Relaxed structures: Fm-3m Cu(110) on C2/m CoGe(001)

5 cells of Cu(110) on 2 of CoGe(001), with [1-1-1] along [1-10]; the film is strained by −0.7% and −4.3% in the plane and +2.1% along its normal. The learned potential PET-MAD placed the film on the substrate, for up to three pairs of terminations. DFT then relaxed up to 6 Å on each side of the interface, with the rest of the substrate held and the rest of the film rigid, and the same atoms of each slab alone.

The interface (Co24Cu50Ge24), relaxed in r2SCAN+rVV10:
98
Lattice="1.852 5.7774 0 -7.408 0 0 0 0 40.32" pbc="T T F"
Ge -3.707 0.101 7.254
Ge -0.003 0.101 7.254
Ge -5.558 3.228 7.82
Ge -1.854 3.228 7.82
Co -3.706 4.593 8.004
Co -0.002 4.593 8.004
Co -3.707 2.03 8.545
Co -0.003 2.03 8.545
Co -5.558 5.393 9.611
Co -1.854 5.393 9.611
Ge -5.558 1.048 9.657
Ge -1.854 1.048 9.657
Ge -3.708 3.908 10.258
Ge -0.004 3.908 10.258
Co -3.705 1.654 11.043
Co -0.001 1.654 11.043
Ge -5.557 5.138 11.981
Ge -1.853 5.138 11.981
Ge -5.556 2.197 12.428
Ge -1.852 2.197 12.428
Co -3.704 3.623 12.64
Co 0 3.623 12.64
Co -3.704 1.212 13.475
Co 0 1.212 13.475
Co -5.556 4.579 14.31
Co -1.852 4.579 14.31
Ge -5.556 0.228 14.523
Ge -1.852 0.228 14.523
Ge -3.704 3.079 15.004
Ge 0 3.079 15.004
Co -3.697 0.804 15.873
Co -0.003 0.796 15.871
Ge -1.862 4.307 16.712
Ge -5.545 4.292 16.751
Ge -5.554 1.368 17.231
Ge -1.847 1.373 17.255
Co -3.721 2.799 17.416
Co 0.008 2.815 17.391
Co -3.714 0.366 18.265
Co 0.038 0.362 18.255
Co -1.881 3.73 19.009
Co -5.551 3.758 19.137
Ge 0.037 5.183 19.316
Ge -3.672 5.168 19.474
Ge -0.119 2.319 19.718
Ge -3.764 2.236 19.807
Co -3.556 0.02 20.673
Co -7.334 0.211 20.673
Cu -5.887 2.256 21.449
Cu -2.485 3.535 21.517
Cu -1.836 1.223 21.704
Cu 0.43 4.458 21.669
Cu -3.547 5.711 21.994
Cu -3.926 1.71 22.849
Cu -4.834 3.957 22.905
Cu -0.627 2.822 23.047
Cu 0.017 0.512 23.091
Cu -1.398 5.172 23.06
Cu -5.991 2.236 24.226
Cu -2.732 3.412 24.194
Cu -1.983 1.106 24.315
Cu 0.631 4.548 24.305
Cu -3.446 5.716 24.369
Cu 0.071 0.515 25.602
Cu -3.993 1.675 25.555
Cu -0.666 2.82 25.559
Cu -4.735 3.975 25.555
Cu -1.405 5.125 25.593
Cu -6.029 2.247 26.837
Cu -2.703 3.397 26.84
Cu -1.964 1.092 26.863
Cu 0.634 4.549 26.859
Cu -3.439 5.711 26.873
Cu 0.078 0.51 28.153
Cu -3.997 1.665 28.153
Cu -0.663 2.821 28.153
Cu -4.738 3.976 28.153
Cu -1.404 5.132 28.153
Cu -1.96 1.087 29.414
Cu -6.034 2.243 29.414
Cu -2.7 3.398 29.414
Cu 0.633 4.554 29.414
Cu -3.441 5.709 29.414
Cu 0.077 0.511 30.676
Cu -3.998 1.667 30.676
Cu -0.664 2.822 30.676
Cu -4.738 3.978 30.676
Cu -1.405 5.133 30.676
Cu -1.962 1.085 31.983
Cu -6.036 2.241 31.983
Cu -2.702 3.397 31.983
Cu 0.631 4.552 31.983
Cu -3.443 5.707 31.983
Cu 0.075 0.507 33.163
Cu -4 1.663 33.163
Cu -0.666 2.818 33.163
Cu -4.74 3.974 33.163
Cu -1.407 5.129 33.163

The strained slab of Fm-3m Cu(110) alone (Cu50), relaxed in r2SCAN+rVV10:
50
Lattice="1.852 5.7774 0 -7.408 0 0 0 0 25.6" pbc="T T F"
Cu -1.952 1.075 7.092
Cu -6.027 2.23 7.092
Cu -2.693 3.385 7.092
Cu 0.64 4.541 7.092
Cu -3.434 5.697 7.092
Cu 0.085 0.497 8.263
Cu -3.989 1.652 8.263
Cu -0.656 2.808 8.263
Cu -4.73 3.963 8.263
Cu -1.397 5.119 8.263
Cu -1.952 1.075 9.594
Cu -6.027 2.23 9.594
Cu -2.693 3.386 9.594
Cu 0.641 4.541 9.594
Cu -3.434 5.697 9.594
Cu 0.085 0.497 10.864
Cu -3.989 1.653 10.864
Cu -0.656 2.808 10.864
Cu -4.73 3.963 10.864
Cu -1.396 5.119 10.864
Cu -1.952 1.075 12.148
Cu -6.026 2.23 12.148
Cu -2.693 3.386 12.148
Cu 0.641 4.541 12.148
Cu -3.433 5.697 12.148
Cu 0.085 0.497 13.436
Cu -3.989 1.653 13.436
Cu -0.655 2.808 13.436
Cu -4.73 3.963 13.436
Cu -1.396 5.119 13.436
Cu -1.952 1.075 14.697
Cu -6.026 2.23 14.697
Cu -2.693 3.385 14.697
Cu 0.641 4.541 14.697
Cu -3.434 5.697 14.697
Cu 0.085 0.498 15.959
Cu -3.99 1.654 15.959
Cu -0.656 2.809 15.959
Cu -4.731 3.965 15.959
Cu -1.397 5.12 15.959
Cu -1.954 1.073 17.266
Cu -6.028 2.228 17.266
Cu -2.695 3.384 17.266
Cu 0.639 4.539 17.266
Cu -3.435 5.694 17.266
Cu 0.083 0.494 18.446
Cu -3.992 1.65 18.446
Cu -0.658 2.805 18.446
Cu -4.733 3.961 18.446
Cu -1.399 5.116 18.446

The interface (Co24Cu50Ge24), relaxed in r2SCAN+rVV10:
98
Lattice="1.852 5.7774 0 -7.408 0 0 0 0 40.32" pbc="T T F"
Co -3.706 2.193 7.076
Co -0.002 2.193 7.076
Ge -3.705 0.071 7.917
Ge -0.001 0.071 7.917
Ge -5.558 3.096 8.083
Ge -1.854 3.096 8.083
Co -3.703 4.479 8.664
Co 0.001 4.479 8.664
Co -3.708 2.07 9.373
Co -0.004 2.07 9.373
Co -5.556 5.414 10.286
Co -1.852 5.414 10.286
Ge -5.557 1.091 10.405
Ge -1.853 1.091 10.405
Ge -3.707 3.898 10.944
Ge -0.003 3.898 10.944
Co -3.704 1.634 11.799
Co 0 1.634 11.799
Ge -5.556 5.124 12.675
Ge -1.852 5.124 12.675
Ge -5.556 2.197 13.155
Ge -1.852 2.197 13.155
Co -3.704 3.623 13.368
Co 0 3.623 13.368
Co -3.704 1.212 14.203
Co 0 1.212 14.203
Co -5.556 4.579 15.038
Co -1.852 4.579 15.038
Ge -5.556 0.228 15.25
Ge -1.852 0.228 15.25
Ge -3.703 3.068 15.695
Ge -0.011 3.072 15.698
Co -3.68 0.77 16.64
Co -0.031 0.791 16.634
Ge -5.546 4.331 17.405
Ge -1.875 4.321 17.414
Ge -5.562 1.293 17.935
Ge -1.865 1.398 18.018
Co -3.754 2.805 18.058
Co 0.068 2.83 18.057
Co -0.015 0.476 19.122
Co -3.766 0.432 19.164
Co -1.808 3.585 19.591
Co -5.517 3.869 19.666
Ge -0.085 5.099 19.982
Ge -3.704 5.171 20.186
Ge -3.655 2.447 20.409
Ge 0.244 2.393 20.408
Cu 1.512 5.571 21.682
Cu -1.508 1.98 21.843
Cu -4.591 0.84 21.903
Cu -2.019 4.337 21.909
Cu -5.385 3.172 21.997
Cu -0.006 3.766 23.13
Cu -2.547 0.264 23.182
Cu -6.712 1.45 23.153
Cu -3.356 2.59 23.229
Cu -4.054 4.927 23.184
Cu -4.635 0.863 24.445
Cu -1.295 2.025 24.45
Cu 1.306 5.476 24.408
Cu -5.39 3.174 24.477
Cu -2.027 4.334 24.453
Cu -2.587 0.293 25.739
Cu -6.672 1.434 25.735
Cu -0.004 3.754 25.735
Cu -4.077 4.903 25.741
Cu -3.335 2.602 25.751
Cu -4.633 0.863 27.006
Cu -1.295 2.021 27.016
Cu -5.375 3.172 27.024
Cu -2.034 4.334 27.018
Cu 1.293 5.485 27.002
Cu -2.593 0.287 28.312
Cu -6.667 1.442 28.312
Cu -3.333 2.598 28.312
Cu 0 3.753 28.312
Cu -4.074 4.909 28.312
Cu -4.63 0.864 29.574
Cu -1.296 2.02 29.574
Cu -5.371 3.175 29.574
Cu -2.037 4.331 29.574
Cu 1.296 5.486 29.574
Cu -2.593 0.288 30.836
Cu -6.668 1.444 30.836
Cu -3.334 2.599 30.836
Cu -0.001 3.755 30.836
Cu -4.075 4.91 30.836
Cu -4.632 0.862 32.142
Cu -1.298 2.018 32.142
Cu -5.373 3.173 32.142
Cu -2.039 4.329 32.142
Cu 1.295 5.484 32.142
Cu -2.595 0.284 33.322
Cu -6.67 1.439 33.322
Cu -3.336 2.595 33.322
Cu -0.003 3.75 33.322
Cu -4.077 4.906 33.322

The interface (Co24Cu50Ge24), relaxed in r2SCAN+rVV10:
98
Lattice="1.852 5.7774 0 -7.408 0 0 0 0 40.32" pbc="T T F"
Co -3.704 2.256 7.033
Co -0.001 2.256 7.033
Ge -5.556 1.128 7.742
Ge -1.852 1.128 7.742
Co -5.557 5.398 7.932
Co -1.853 5.398 7.932
Ge -3.707 3.993 8.505
Ge -0.003 3.993 8.505
Co -3.705 1.645 9.303
Co -0.001 1.645 9.303
Ge -5.556 5.129 10.238
Ge -1.852 5.129 10.238
Ge -5.557 2.174 10.645
Ge -1.853 2.174 10.645
Co -3.702 3.626 10.919
Co 0.002 3.626 10.919
Co -3.706 1.212 11.729
Co -0.002 1.212 11.729
Co -5.556 4.579 12.572
Co -1.852 4.579 12.572
Ge -5.556 0.228 12.785
Ge -1.852 0.228 12.785
Ge -3.704 3.079 13.265
Ge 0 3.079 13.265
Co -3.704 0.808 14.134
Co 0 0.808 14.134
Ge -5.556 4.315 15.002
Ge -1.852 4.315 15.002
Ge -5.559 1.352 15.489
Ge -1.85 1.359 15.475
Co -3.705 2.817 15.672
Co 0.001 2.814 15.684
Co -3.694 0.419 16.552
Co -0.016 0.414 16.564
Co -5.545 3.764 17.331
Co -1.851 3.792 17.31
Ge -3.709 5.213 17.546
Ge -0.005 5.199 17.582
Ge -3.669 2.256 18.009
Ge 0.017 2.264 18.03
Co -5.54 5.672 19.016
Co -1.931 5.748 19.018
Ge -1.806 3.529 19.642
Ge -5.425 3.393 19.689
Ge -1.861 0.377 20.175
Ge -5.661 0.552 20.292
Co -3.451 2.065 20.389
Co 0.01 2.14 20.405
Cu 1.287 4.532 21.689
Cu -2.194 5.695 21.799
Cu -5.214 2.299 21.983
Cu -1.726 3.321 21.983
Cu -1.106 1.028 22.258
Cu -3.805 3.978 23.033
Cu -6.347 0.466 23.072
Cu -3.156 1.664 23.258
Cu 0.248 2.792 23.258
Cu -0.491 5.066 23.347
Cu -5.786 4.553 24.413
Cu -5.129 2.226 24.524
Cu -1.826 3.349 24.523
Cu -2.563 5.655 24.46
Cu -1.028 1.06 24.623
Cu -6.394 0.486 25.788
Cu -3.108 1.611 25.807
Cu 0.266 2.818 25.797
Cu -3.833 3.937 25.789
Cu -0.492 5.094 25.821
Cu -1.038 1.058 27.104
Cu -5.121 2.215 27.097
Cu -1.792 3.357 27.077
Cu -5.851 4.532 27.065
Cu -2.534 5.668 27.076
Cu -6.414 0.477 28.383
Cu -3.081 1.633 28.383
Cu 0.253 2.788 28.383
Cu -3.822 3.944 28.383
Cu -0.488 5.099 28.383
Cu -1.044 1.055 29.645
Cu -5.118 2.21 29.645
Cu -1.785 3.366 29.645
Cu -5.859 4.521 29.645
Cu -2.525 5.677 29.645
Cu -6.415 0.479 30.907
Cu -3.082 1.634 30.907
Cu 0.252 2.79 30.907
Cu -3.822 3.945 30.907
Cu -0.489 5.101 30.907
Cu -1.046 1.053 32.213
Cu -5.12 2.208 32.213
Cu -1.786 3.364 32.213
Cu -5.861 4.519 32.213
Cu -2.527 5.675 32.213
Cu -6.417 0.474 33.393
Cu -3.084 1.63 33.393
Cu 0.25 2.785 33.393
Cu -3.824 3.941 33.393
Cu -0.491 5.096 33.393
